Relaxed point defects in Sn4ZrLuGaO13 (C2/m)

Each is one defect in a periodic cell, named by the atoms that it adds and removes. Nearby atoms may have rearranged, and its site needn't be the most stable one. Unless it was free, the lattice is the bulk crystal's, which may come from another functional.

One interstitial Ga atom (Ga7Lu6O78Sn24Zr6, charge +1), loosely relaxed in r2SCAN:
121
Lattice="0 -9.6457 0 -3.5717 -4.8229 -12.3553 12.915 -4.8229 0.0532" pbc="T T T"
Sn -3.56 -11.253 -12.348
Sn -3.56 -8.036 -12.349
Sn -3.564 -4.821 -12.325
O 0.464 -12.871 -11.882
O 0.459 -9.645 -11.879
O 0.463 -6.42 -11.882
O 7.396 -16.073 -11.434
O 7.395 -12.862 -11.435
O 7.404 -9.645 -11.411
O -2.941 -12.855 -11.192
O -2.946 -9.645 -11.211
O -2.941 -6.435 -11.193
Ga 0.714 -11.253 -10.956
Ga 0.714 -8.037 -10.956
Ga 0.591 -14.47 -10.901
Sn 6.243 -14.468 -10.832
Sn 6.223 -11.255 -10.847
Sn 6.223 -8.033 -10.848
O 4.953 -16.062 -10.39
O 4.951 -12.874 -10.392
O 4.972 -9.645 -10.387
O 2.407 -14.469 -10.277
O 2.476 -11.269 -10.344
O 2.476 -8.023 -10.343
O -0.54 -11.27 -9.59
O -0.54 -8.021 -9.59
O -0.601 -4.822 -9.538
Lu -2.177 -12.851 -9.161
Sn 3.273 -12.85 -9.174
Lu -2.13 -9.646 -9.211
Sn 3.263 -9.646 -9.244
Lu -2.176 -6.44 -9.162
Sn 3.273 -6.441 -9.176
O 7.015 -14.467 -8.956
O 7.004 -11.265 -8.963
O 7.004 -8.025 -8.964
O 9.525 -16.05 -8.575
O 9.526 -12.887 -8.575
O 9.504 -9.646 -8.589
O 1.501 -12.867 -8.183
O 1.511 -9.647 -8.214
O 1.501 -6.425 -8.183
O 3.952 -14.469 -8.1
O 3.949 -11.237 -8.113
O 3.949 -8.054 -8.113
Zr 7.687 -16.071 -7.766
Zr 7.688 -12.864 -7.765
Zr 7.663 -9.645 -7.787
Sn 0.307 -11.253 -7.577
Sn 0.308 -8.039 -7.578
Sn 0.291 -4.823 -7.54
O -0.936 -12.854 -7.285
O -0.925 -9.645 -7.308
O -0.936 -6.437 -7.285
O 5.865 -12.858 -6.675
O 5.865 -6.432 -6.674
O 8.235 -11.249 -6.562
O 5.874 -9.645 -6.646
O 8.235 -8.04 -6.562
O 8.206 -14.468 -6.527
Sn 4.673 -11.256 -6.16
Sn 4.673 -8.034 -6.16
Sn 4.693 -14.468 -6.135
O 1.146 -11.257 -5.734
O 1.147 -8.034 -5.735
O 1.127 -4.822 -5.705
O 3.498 -12.864 -5.623
O 3.509 -9.645 -5.606
O 3.498 -6.425 -5.623
O 10.299 -12.871 -4.981
O 10.316 -9.645 -5
O 10.299 -6.418 -4.982
Sn 9.053 -14.467 -4.689
Sn 9.084 -11.254 -4.731
Sn 9.085 -8.035 -4.732
Zr 1.676 -9.645 -4.526
Zr 1.696 -6.434 -4.503
Zr 1.697 -3.211 -4.502
O 5.419 -11.28 -4.197
O 5.419 -8.009 -4.196
O 5.432 -4.821 -4.172
O 7.87 -12.843 -4.05
O 7.881 -9.644 -4.106
O 7.87 -6.445 -4.051
O -0.156 -9.644 -3.703
O -0.142 -6.448 -3.691
O -0.142 -3.197 -3.69
O 2.363 -11.24 -3.322
O 2.363 -8.05 -3.323
O 2.365 -4.823 -3.315
Sn 6.082 -9.645 -3.203
Sn 6.094 -12.867 -3.058
Lu 11.524 -12.868 -3.085
Lu 11.554 -9.645 -3.117
Sn 6.094 -6.422 -3.059
Lu 11.524 -6.422 -3.088
O 9.904 -14.468 -2.685
O 9.943 -11.24 -2.721
O 9.945 -8.048 -2.722
O 6.908 -11.217 -1.94
O 4.433 -9.644 -1.913
O 6.911 -8.069 -1.938
O 4.396 -6.436 -1.898
O 6.886 -4.821 -1.928
O 4.395 -3.208 -1.898
Sn 3.128 -11.253 -1.44
Ga 8.714 -11.277 -1.368
Sn 3.126 -8.036 -1.441
Ga 8.719 -8.01 -1.368
Sn 3.137 -4.822 -1.426
Ga 8.649 -4.822 -1.318
O 12.311 -12.866 -1.072
O 12.302 -9.645 -1.084
O 12.311 -6.422 -1.072
O 1.957 -6.43 -0.863
O 1.957 -3.213 -0.863
O 1.976 -9.645 -0.838
O 8.91 -12.857 -0.406
O 8.876 -9.644 -0.414
O 8.91 -6.432 -0.405
Ga 6.42 -9.62 -0.161

One interstitial Ga atom (Ga7Lu6O78Sn24Zr6, charge +2, atomic moments summing to 0.8 μB), loosely relaxed in r2SCAN:
121
Lattice="0 -9.6457 0 -3.5717 -4.8229 -12.3553 12.915 -4.8229 0.0532" pbc="T T T"
Sn -3.568 -11.251 -12.349
Sn -3.568 -8.038 -12.348
Sn -3.559 -4.821 -12.322
O 0.475 -12.86 -11.904
O 0.442 -9.645 -11.89
O 0.479 -6.429 -11.906
O 7.368 -16.057 -11.486
O 7.368 -12.878 -11.486
O 7.424 -9.645 -11.411
O -2.957 -12.851 -11.182
O -2.973 -9.645 -11.198
O -2.956 -6.438 -11.182
Ga 0.717 -11.247 -10.969
Ga 0.718 -8.041 -10.969
Ga 0.575 -14.468 -10.945
Sn 6.255 -14.467 -10.787
Sn 6.254 -11.249 -10.841
Sn 6.254 -8.04 -10.841
O 2.513 -14.467 -10.709
O 4.991 -16.074 -10.377
O 4.992 -12.861 -10.377
O 2.498 -11.255 -10.399
O 5.01 -9.644 -10.366
O 2.498 -8.034 -10.399
O -0.54 -11.266 -9.606
O -0.54 -8.023 -9.607
O -0.598 -4.823 -9.572
Sn 3.277 -9.645 -9.274
Lu -2.167 -12.851 -9.163
Sn 3.292 -12.829 -9.244
Lu -2.125 -9.646 -9.206
Sn 3.292 -6.461 -9.243
Lu -2.168 -6.439 -9.162
O 7.048 -11.27 -8.957
O 7.048 -8.019 -8.957
O 7.056 -14.468 -8.934
O 9.55 -16.052 -8.525
O 9.549 -12.884 -8.525
O 9.533 -9.645 -8.53
O 1.494 -12.899 -8.327
O 1.521 -9.645 -8.26
O 1.494 -6.392 -8.327
O 3.909 -14.468 -8.179
O 3.933 -11.237 -8.13
O 3.933 -8.053 -8.13
Zr 7.679 -9.644 -7.772
Zr 7.712 -16.074 -7.731
Zr 7.711 -12.861 -7.731
Sn 0.328 -11.252 -7.613
Sn 0.329 -8.038 -7.613
Sn 0.31 -4.822 -7.568
O -0.899 -12.853 -7.295
O -0.896 -9.645 -7.318
O -0.898 -6.437 -7.295
O 5.848 -12.861 -6.704
O 5.848 -6.43 -6.703
O 5.873 -9.645 -6.644
O 8.165 -14.468 -6.453
O 8.204 -11.247 -6.508
O 8.204 -8.043 -6.508
Sn 4.682 -14.468 -6.169
Sn 4.665 -11.258 -6.184
Sn 4.665 -8.032 -6.184
O 1.186 -11.265 -5.776
O 1.187 -8.025 -5.776
O 1.161 -4.821 -5.737
O 3.5 -12.868 -5.638
O 3.527 -9.645 -5.591
O 3.5 -6.422 -5.638
O 10.302 -9.644 -4.978
O 10.26 -12.873 -4.947
O 10.261 -6.416 -4.946
Sn 9.078 -11.247 -4.693
Sn 9.078 -8.041 -4.693
Sn 9.023 -14.467 -4.624
Zr 1.664 -9.645 -4.553
Zr 1.701 -6.434 -4.514
Zr 1.701 -3.211 -4.514
O 5.418 -11.3 -4.185
O 5.418 -7.988 -4.185
O 5.449 -4.822 -4.193
O 7.879 -9.644 -4.028
O 7.873 -12.803 -3.904
O 7.873 -6.485 -3.905
O -0.165 -9.644 -3.726
O -0.144 -6.46 -3.723
O -0.143 -3.182 -3.722
O 2.379 -11.224 -3.332
O 2.379 -8.066 -3.332
O 2.355 -4.822 -3.32
Sn 6.04 -9.645 -3.247
Lu 11.525 -12.867 -3.078
Lu 11.582 -9.644 -3.126
Lu 11.525 -6.422 -3.077
Sn 6.051 -12.884 -3.029
Sn 6.051 -6.405 -3.029
O 9.901 -14.467 -2.654
O 9.951 -11.214 -2.67
O 9.951 -8.074 -2.671
O 4.368 -6.433 -1.893
O 6.847 -4.822 -1.885
O 4.368 -3.212 -1.893
O 4.528 -9.645 -1.781
O 6.843 -11.1 -1.739
O 6.844 -8.189 -1.74
Sn 3.107 -11.261 -1.436
Sn 3.107 -8.029 -1.435
Sn 3.1 -4.822 -1.417
Ga 8.72 -11.291 -1.334
Ga 8.721 -7.998 -1.335
Ga 8.625 -4.822 -1.302
O 12.321 -12.869 -1.073
O 12.317 -9.644 -1.097
O 12.321 -6.419 -1.072
O 1.935 -6.432 -0.864
O 1.936 -3.211 -0.864
O 1.983 -9.645 -0.832
O 8.89 -12.866 -0.379
O 8.889 -6.423 -0.379
Ga 6.471 -9.645 -0.336
O 8.633 -9.644 -0.322

One interstitial Zr atom (Ga6Lu6O78Sn24Zr7, charge +4), loosely relaxed in r2SCAN:
121
Lattice="0 -9.6457 0 -3.5717 -4.8229 -12.3553 12.915 -4.8229 0.0532" pbc="T T T"
Sn -3.542 -11.256 -12.332
O 0.457 -12.848 -11.958
O 0.457 -9.663 -11.958
O 0.429 -6.433 -11.969
O 7.435 -16.077 -11.491
O 7.455 -12.854 -11.505
O 7.454 -9.654 -11.506
O -2.949 -6.432 -11.263
O -2.987 -12.915 -11.197
O -2.986 -9.596 -11.199
Ga 0.817 -14.459 -11.124
Ga 0.817 -8.052 -11.124
Ga 0.75 -11.256 -11.016
Sn 6.303 -14.457 -10.905
Sn 6.289 -11.254 -10.936
Sn 6.302 -8.052 -10.906
O 2.543 -11.255 -10.464
O 5.089 -16.077 -10.408
O 2.544 -14.469 -10.445
O 5.094 -12.852 -10.388
O 5.093 -9.656 -10.387
O 2.545 -8.041 -10.445
O -0.491 -7.998 -9.73
O -0.491 -4.868 -9.729
O -0.548 -11.255 -9.643
Zr -1.929 -6.434 -9.59
Sn 3.352 -12.846 -9.331
Sn 3.351 -9.664 -9.331
Sn 3.375 -6.431 -9.325
Lu -2.125 -12.875 -9.206
Lu -2.127 -9.632 -9.205
O 7.177 -14.439 -9.038
O 7.182 -11.254 -9.044
O 7.176 -8.069 -9.039
O 9.596 -16.078 -8.586
O 1.575 -12.802 -8.351
O 9.84 -12.596 -8.397
O 9.842 -9.912 -8.396
O 1.574 -9.709 -8.349
O 1.62 -6.433 -8.334
O 3.973 -14.456 -8.188
O 4.006 -11.255 -8.19
O 3.973 -8.053 -8.188
Zr 7.725 -16.078 -7.807
Zr 7.643 -12.86 -7.801
Zr 7.639 -9.646 -7.802
Sn 0.529 -8.084 -7.752
Sn 0.531 -4.781 -7.753
Sn 0.325 -11.256 -7.656
O -0.721 -6.432 -7.572
O -0.838 -12.939 -7.391
O -0.837 -9.573 -7.391
O 5.891 -12.859 -6.753
O 5.89 -9.649 -6.754
O 5.89 -6.432 -6.744
O 8.319 -14.435 -6.636
O 8.319 -8.075 -6.634
O 8.218 -11.252 -6.477
Lu 10.42 -11.247 -6.503
Sn 4.656 -14.478 -6.206
Sn 4.649 -11.254 -6.204
Sn 4.655 -8.031 -6.206
O 1.115 -11.255 -5.808
O 1.151 -8.038 -5.844
O 1.15 -4.826 -5.844
O 3.488 -12.862 -5.673
O 3.487 -9.647 -5.672
O 3.458 -6.431 -5.703
O 10.115 -12.728 -4.976
O 10.115 -9.775 -4.973
O 10.248 -6.431 -5.032
Sn 8.993 -14.492 -4.729
Sn 8.992 -8.014 -4.727
Zr 1.631 -9.641 -4.575
Zr 1.639 -6.433 -4.58
Zr 1.631 -3.223 -4.576
Sn 8.615 -11.254 -4.33
O 5.433 -11.254 -4.242
O 5.327 -8.02 -4.224
O 7.774 -6.43 -4.167
O 5.326 -4.842 -4.223
O 7.685 -12.994 -4.136
O 7.685 -9.514 -4.136
O -0.331 -6.431 -3.978
O -0.246 -9.618 -3.802
O -0.245 -3.246 -3.801
O 2.27 -11.255 -3.379
O 2.239 -8.03 -3.357
O 2.239 -4.835 -3.358
Lu 11.484 -6.432 -3.154
Sn 5.952 -12.901 -3.085
Lu 11.46 -12.852 -3.093
Lu 11.46 -9.657 -3.09
Sn 5.952 -9.607 -3.085
Sn 6.02 -6.43 -3.107
O 9.833 -14.445 -2.762
O 9.832 -8.063 -2.76
O 9.786 -11.255 -2.631
O 6.932 -11.254 -2.11
O 6.809 -8.028 -1.967
O 4.299 -6.433 -1.988
O 6.81 -4.834 -1.966
O 4.299 -9.655 -1.938
O 4.298 -3.209 -1.937
Sn 3.042 -11.253 -1.495
Sn 3.071 -8.027 -1.481
Sn 3.072 -4.84 -1.481
Ga 8.572 -8.035 -1.36
Ga 8.573 -4.829 -1.36
Ga 8.569 -11.254 -1.193
O 12.323 -6.432 -1.151
O 12.323 -12.812 -1.145
O 12.324 -9.698 -1.142
O 1.908 -9.642 -0.895
O 1.921 -6.433 -0.854
O 1.909 -3.223 -0.897
O 8.911 -6.432 -0.459
O 8.861 -12.894 -0.389
O 8.863 -9.615 -0.388
Sn -0.014 -9.616 -0.107
Sn -0.013 -3.247 -0.106

One interstitial Sn atom (Ga6Lu6O78Sn25Zr6, charge +4), loosely relaxed in r2SCAN:
121
Lattice="0 -9.6457 0 -3.5717 -4.8229 -12.3553 12.915 -4.8229 0.0532" pbc="T T T"
Sn -3.544 -11.255 -12.344
O 0.456 -12.846 -11.962
O 0.454 -9.662 -11.961
O 0.467 -6.432 -12.004
O 7.432 -16.077 -11.495
O 7.462 -12.855 -11.492
O 7.462 -9.654 -11.492
O -2.981 -12.895 -11.194
O -2.979 -9.614 -11.195
O -2.912 -6.432 -11.218
Ga 0.812 -14.466 -11.143
Ga 0.813 -8.043 -11.143
Ga 0.747 -11.255 -11.017
Sn 6.305 -14.457 -10.901
Sn 6.295 -11.254 -10.932
Sn 6.306 -8.051 -10.901
O 2.543 -11.254 -10.476
O 5.089 -16.077 -10.403
O 2.536 -14.47 -10.448
O 5.095 -12.852 -10.385
O 5.095 -9.655 -10.386
O 2.536 -8.038 -10.447
O -0.507 -7.977 -9.752
O -0.51 -4.884 -9.753
O -0.555 -11.254 -9.646
Sn -1.9 -6.432 -9.527
Sn 3.349 -12.844 -9.34
Sn 3.349 -9.664 -9.34
Sn 3.369 -6.43 -9.33
Lu -2.141 -12.883 -9.207
Lu -2.138 -9.623 -9.209
O 7.176 -14.443 -9.033
O 7.174 -11.253 -9.036
O 7.178 -8.066 -9.033
O 9.597 -16.074 -8.577
O 1.562 -12.799 -8.377
O 9.828 -12.604 -8.381
O 9.827 -9.905 -8.383
O 1.562 -9.708 -8.376
O 1.61 -6.429 -8.335
O 3.959 -14.455 -8.189
O 3.991 -11.254 -8.191
O 3.959 -8.052 -8.19
Zr 7.728 -16.077 -7.796
Zr 7.638 -12.86 -7.802
Zr 7.643 -9.649 -7.801
Sn 0.531 -8.086 -7.763
Sn 0.528 -4.773 -7.761
Sn 0.314 -11.253 -7.667
O -0.742 -6.429 -7.604
O -0.842 -12.94 -7.399
O -0.84 -9.563 -7.4
O 5.883 -12.86 -6.757
O 5.885 -9.647 -6.757
O 5.884 -6.43 -6.748
O 8.321 -14.431 -6.628
O 8.323 -8.077 -6.629
O 8.21 -11.256 -6.46
Lu 10.404 -11.262 -6.497
Sn 4.651 -14.477 -6.209
Sn 4.644 -11.253 -6.207
Sn 4.652 -8.03 -6.21
O 1.137 -8.032 -5.852
O 1.136 -4.829 -5.851
O 1.114 -11.254 -5.823
O 3.481 -12.862 -5.675
O 3.481 -9.645 -5.675
O 3.452 -6.431 -5.707
O 10.119 -12.733 -4.964
O 10.118 -9.782 -4.968
O 10.263 -6.432 -5.012
Sn 9.002 -14.497 -4.721
Sn 9.004 -8.014 -4.723
Zr 1.62 -9.641 -4.583
Zr 1.639 -6.431 -4.579
Zr 1.62 -3.221 -4.582
Sn 8.612 -11.254 -4.315
O 5.439 -11.253 -4.249
O 5.328 -8.018 -4.23
O 7.778 -6.432 -4.167
O 5.328 -4.843 -4.229
O 7.691 -13 -4.131
O 7.69 -9.508 -4.132
O -0.325 -6.434 -3.965
O -0.249 -9.626 -3.796
O -0.249 -3.238 -3.797
O 2.264 -11.254 -3.388
O 2.238 -8.033 -3.367
O 2.239 -4.829 -3.367
Sn 5.953 -12.903 -3.09
Lu 11.467 -12.855 -3.079
Lu 11.467 -9.657 -3.082
Sn 5.953 -9.604 -3.091
Sn 6.023 -6.431 -3.112
Lu 11.486 -6.432 -3.112
O 9.835 -14.445 -2.749
O 9.835 -8.066 -2.75
O 9.791 -11.255 -2.62
O 6.937 -11.253 -2.119
O 4.296 -9.652 -1.953
O 6.807 -8.026 -1.966
O 4.298 -6.431 -1.996
O 6.808 -4.836 -1.966
O 4.296 -3.21 -1.952
Sn 3.041 -11.253 -1.505
Sn 3.072 -8.024 -1.489
Sn 3.072 -4.839 -1.488
Ga 8.568 -8.036 -1.355
Ga 8.569 -4.828 -1.354
Ga 8.568 -11.255 -1.186
O 12.33 -12.827 -1.132
O 12.329 -9.682 -1.133
O 12.353 -6.432 -1.109
O 1.92 -9.64 -0.89
O 1.918 -6.432 -0.871
O 1.919 -3.223 -0.893
O 8.915 -6.433 -0.455
O 8.856 -12.894 -0.381
O 8.856 -9.615 -0.381
Sn 0.012 -9.618 -0.065
Sn 0.012 -3.246 -0.067

One interstitial Sn atom (Ga6Lu6O78Sn25Zr6, charge +2), loosely relaxed in r2SCAN:
121
Lattice="0 -9.6457 0 -3.5717 -4.8229 -12.3553 12.915 -4.8229 0.0532" pbc="T T T"
Sn 3.013 -16.083 -12.04
O 0.459 -12.87 -11.873
O 0.458 -9.64 -11.874
O 0.506 -6.432 -11.852
O 7.346 -16.077 -11.475
O 7.379 -12.864 -11.455
O 7.378 -9.643 -11.456
O -2.966 -12.852 -11.224
O -2.965 -9.657 -11.223
O -2.956 -6.431 -11.199
Ga 0.702 -11.254 -10.966
Sn 6.232 -14.463 -10.857
Ga 0.593 -14.434 -10.89
Sn 6.206 -11.254 -10.881
Ga 0.59 -8.075 -10.891
Sn 6.231 -8.045 -10.855
O 4.836 -16.078 -10.405
O 4.937 -12.879 -10.416
O 2.469 -11.255 -10.363
O 4.936 -9.629 -10.416
O 2.43 -14.549 -10.345
O 2.428 -7.962 -10.345
O -0.556 -11.254 -9.606
O -0.62 -8.017 -9.545
O -0.619 -4.846 -9.545
Lu -2.182 -12.85 -9.205
Sn 3.257 -12.848 -9.231
Lu -2.183 -9.658 -9.203
Sn 3.257 -9.661 -9.23
Lu -2.238 -6.431 -9.153
O 6.961 -14.492 -8.975
O 6.967 -11.253 -8.992
O 6.962 -8.016 -8.974
Sn 3.266 -6.431 -8.95
O 9.496 -16.077 -8.597
O 9.471 -12.894 -8.614
O 9.472 -9.614 -8.612
O 1.47 -12.897 -8.267
O 1.47 -9.613 -8.266
O 1.442 -6.432 -8.152
O 3.948 -14.414 -8.08
O 3.921 -11.255 -8.117
O 3.947 -8.094 -8.081
Zr 7.678 -16.077 -7.76
Zr 7.641 -12.867 -7.8
Zr 7.642 -9.641 -7.799
Sn 0.303 -11.255 -7.606
Sn 0.237 -8.045 -7.527
Sn 0.236 -4.819 -7.527
O -0.954 -12.839 -7.304
O -0.954 -9.67 -7.304
O -0.99 -6.432 -7.27
O 5.862 -12.853 -6.658
O 5.862 -9.655 -6.658
O 5.84 -6.431 -6.691
O 8.199 -14.463 -6.563
O 8.235 -11.254 -6.615
O 8.199 -8.044 -6.562
Sn 4.661 -11.254 -6.152
Sn 4.698 -8.046 -6.112
Sn 4.698 -4.816 -6.111
O 1.176 -11.254 -5.781
O 1.12 -8.036 -5.717
O 3.48 -6.431 -5.679
O 1.12 -4.827 -5.718
O 3.499 -12.866 -5.616
O 3.499 -9.641 -5.616
O 10.311 -12.875 -5.031
O 10.31 -9.632 -5.03
O 10.285 -6.431 -4.983
Sn 9.09 -11.254 -4.794
Sn 9.059 -14.467 -4.725
Sn 9.058 -8.039 -4.725
Zr 1.68 -9.655 -4.525
Zr 1.721 -6.431 -4.495
Zr 1.68 -3.208 -4.526
O 5.406 -11.254 -4.189
O 5.415 -8.016 -4.169
O 5.414 -4.845 -4.169
O 7.875 -12.85 -4.126
O 7.874 -9.656 -4.126
O 7.858 -6.43 -4.07
O -0.15 -9.694 -3.716
O -0.11 -6.43 -3.695
O -0.151 -3.169 -3.715
O 2.365 -11.255 -3.338
O 2.381 -8.057 -3.327
O 2.382 -4.806 -3.327
Lu 11.572 -12.877 -3.162
Lu 11.569 -9.629 -3.161
Sn 6.103 -12.87 -3.134
Sn 6.102 -9.637 -3.134
Lu 11.483 -6.43 -3.075
Sn 6.11 -6.43 -3.034
O 10.018 -11.254 -2.803
O 9.91 -14.43 -2.7
O 9.908 -8.075 -2.701
O 7.014 -11.254 -2.064
O 4.441 -9.67 -1.88
O 6.889 -8.065 -1.949
O 4.405 -6.431 -1.886
O 6.89 -4.796 -1.948
O 4.442 -3.192 -1.879
Sn 3.127 -11.254 -1.465
Ga 8.838 -11.253 -1.469
Sn 3.152 -8.046 -1.44
Sn 3.152 -4.817 -1.44
Ga 8.651 -8.044 -1.345
Ga 8.652 -4.818 -1.346
O 12.301 -12.868 -1.11
O 12.299 -9.64 -1.109
O 12.312 -6.431 -1.08
O 1.972 -6.431 -0.877
O 1.986 -9.652 -0.839
O 1.987 -3.21 -0.837
O 8.833 -12.819 -0.41
O 8.835 -9.688 -0.41
O 8.892 -6.431 -0.426
Sn 0.006 -9.646 0
Sn 0.013 -6.431 -0.037
Sn 0.006 -3.217 0.001

One interstitial Sn atom (Ga6Lu6O78Sn25Zr6, charge +3, atomic moments summing to 0.9 μB), loosely relaxed in r2SCAN:
121
Lattice="0 -9.6457 0 -3.5717 -4.8229 -12.3553 12.915 -4.8229 0.0532" pbc="T T T"
Sn 3.069 -16.076 -11.952
O 0.478 -12.864 -11.896
O 0.478 -9.644 -11.896
O 0.678 -6.431 -11.917
O 7.322 -16.078 -11.502
O 7.381 -12.867 -11.473
O 7.381 -9.642 -11.473
O -2.985 -12.848 -11.224
O -2.986 -9.66 -11.224
O -2.975 -6.431 -11.192
Ga 0.725 -11.254 -10.982
Ga 0.604 -14.43 -10.923
Sn 6.227 -11.255 -10.884
Ga 0.605 -8.079 -10.924
Sn 6.251 -14.455 -10.849
Sn 6.251 -8.054 -10.849
O 4.795 -16.078 -10.442
O 2.476 -14.591 -10.439
O 4.959 -12.879 -10.409
O 2.499 -11.255 -10.388
O 4.959 -9.63 -10.41
O 2.477 -7.918 -10.439
O -0.547 -11.254 -9.631
O -0.613 -8 -9.588
O -0.613 -4.862 -9.587
Lu -2.178 -12.851 -9.218
Sn 3.285 -12.836 -9.243
Lu -2.177 -9.658 -9.219
Sn 3.285 -9.673 -9.243
Lu -2.245 -6.43 -9.154
O 6.969 -14.503 -8.969
O 6.986 -11.254 -8.994
O 6.969 -8.005 -8.969
Sn 3.291 -6.431 -8.91
O 9.512 -16.076 -8.577
O 9.483 -12.901 -8.591
O 9.482 -9.607 -8.591
O 1.473 -9.59 -8.351
O 1.474 -12.919 -8.35
O 1.442 -6.432 -8.206
O 3.953 -14.4 -8.086
O 3.919 -11.254 -8.105
O 3.953 -8.109 -8.087
Zr 7.649 -12.867 -7.79
Zr 7.649 -9.641 -7.79
Zr 7.699 -16.077 -7.734
Sn 0.32 -11.254 -7.649
Sn 0.242 -8.042 -7.555
Sn 0.241 -4.821 -7.555
O -0.93 -12.837 -7.331
O -0.93 -9.671 -7.332
O -0.977 -6.431 -7.289
O 5.831 -6.431 -6.704
O 5.867 -12.849 -6.65
O 8.217 -11.254 -6.593
O 5.866 -9.658 -6.65
O 8.176 -14.456 -6.527
O 8.176 -8.051 -6.527
Sn 4.671 -11.254 -6.133
Sn 4.707 -8.049 -6.101
Sn 4.707 -4.813 -6.101
O 1.2 -11.254 -5.83
O 1.141 -8.036 -5.755
O 1.14 -4.826 -5.755
O 3.479 -6.431 -5.698
O 3.513 -12.864 -5.597
O 3.513 -9.644 -5.597
O 10.282 -12.877 -5.018
O 10.282 -9.63 -5.018
O 10.257 -6.432 -4.962
Sn 9.078 -11.253 -4.776
Sn 9.038 -14.465 -4.689
Sn 9.038 -8.043 -4.689
Zr 1.664 -9.654 -4.551
Zr 1.664 -3.208 -4.552
Zr 1.711 -6.431 -4.511
O 5.421 -8.01 -4.164
O 5.421 -4.852 -4.164
O 5.433 -11.254 -4.147
O 7.875 -12.823 -4.023
O 7.875 -9.684 -4.023
O 7.847 -6.431 -4.031
O -0.169 -9.697 -3.751
O -0.169 -3.165 -3.752
O -0.132 -6.431 -3.744
O 2.335 -11.254 -3.352
O 2.347 -8.06 -3.331
O 2.348 -4.803 -3.331
Lu 11.568 -12.879 -3.167
Lu 11.568 -9.628 -3.166
Sn 6.076 -12.888 -3.102
Sn 6.075 -9.619 -3.102
Lu 11.476 -6.432 -3.072
Sn 6.095 -6.431 -3.011
O 10.019 -11.254 -2.778
O 9.899 -14.425 -2.671
O 9.898 -8.083 -2.671
O 4.408 -9.661 -1.899
O 6.862 -8.062 -1.912
O 4.375 -6.431 -1.902
O 6.863 -4.8 -1.913
O 4.409 -3.201 -1.899
O 6.936 -11.254 -1.845
Sn 3.118 -11.254 -1.499
Ga 8.851 -11.255 -1.448
Sn 3.129 -8.041 -1.446
Sn 3.129 -4.82 -1.446
Ga 8.63 -8.044 -1.325
Ga 8.63 -4.821 -1.326
O 12.308 -12.871 -1.121
O 12.308 -9.637 -1.12
O 12.332 -6.431 -1.09
O 1.958 -6.431 -0.875
O 2.006 -9.664 -0.801
O 2.006 -3.198 -0.8
O 8.766 -12.809 -0.371
O 8.766 -9.701 -0.37
O 8.881 -6.432 -0.407
Sn 0.01 -9.647 -0.004
Sn 0.008 -6.431 -0.046
Sn 0.01 -3.214 -0.004
